Ba2SrP2O6 (C2/m)

Ba2SrP2O6 was modelled from Ba2SrB2O6 (C2/m; itself a constructed crystal) by replacing B by P.

r2SCAN: meta-GGA DFT (our DFT code), gave the structure
HSE06: hybrid DFT (VASP), at the r2SCAN geometry
PBEsol: plane-wave DFT (our DFT code), relaxed for itself
SevenNet-0: machine-learned potential, relaxed for itself

Computing times, on virtual CPUs of a shared AMD EPYC server
Method | k-points | One run
r2SCAN (our DFT code) | 7×7×5 | 74 s on 1 CPU
PBEsol (our DFT code) | 7×7×5 | 46 s on 1 CPU
r2SCAN (our DFT code, second run) | 7×7×5 | 66 s on 1 CPU
TASK (VASP) | 7×7×5 | not given
HSE06 (VASP) | 4×4×3 | not given
SevenNet-0 | n/a | under 1 s on 1 CPU
One run is the wall time to compute the 11-atom cell from scratch, at fixed geometry with those k-points, plus any analysis of its bands, orbitals and charges, which differs between methods.

A machine-learned potential finds that this structure, once disturbed, distorts and gains at least 13 meV per atom. The formation energy's elemental references include orthorhombic P. The density of states is a broadened average over interpolated bands, and can be 20% or more from the value at the Fermi level itself.

The crystal is monoclinic, C2/m (No. 12), with a = 10.503 Å, b = 5.631 Å, c = 7.354 Å, β = 127.0°. Its sites are P 4i (0.4788, 0, 0.344); O 4i (0.2905, 0, 0.162), 8j (0.0506, 0.287, 0.283); Sr 2a (0, 0, 0); Ba 4i (0.2114, 0, 0.711).

Band gap (eV): r2SCAN gives 0.23, HSE06 gives 0.77, PBEsol gives 0.00
Formation energy (eV/atom): r2SCAN gives −2.499, PBEsol gives −2.385, SevenNet-0 gives −2.576
Volume per atom (Å³): r2SCAN gives 15.78, PBEsol gives 15.51, SevenNet-0 gives 17.36
Density of states within 0.4 eV of E_F (states/eV per atom): PBEsol gives 0.19
Highest phonon at Γ (cm⁻¹): r2SCAN gives 911, PBEsol gives 896, SevenNet-0 gives 925

At 0 K, r2SCAN finds it unstable, with imaginary vibration at the zone centre (down to 409i cm⁻¹).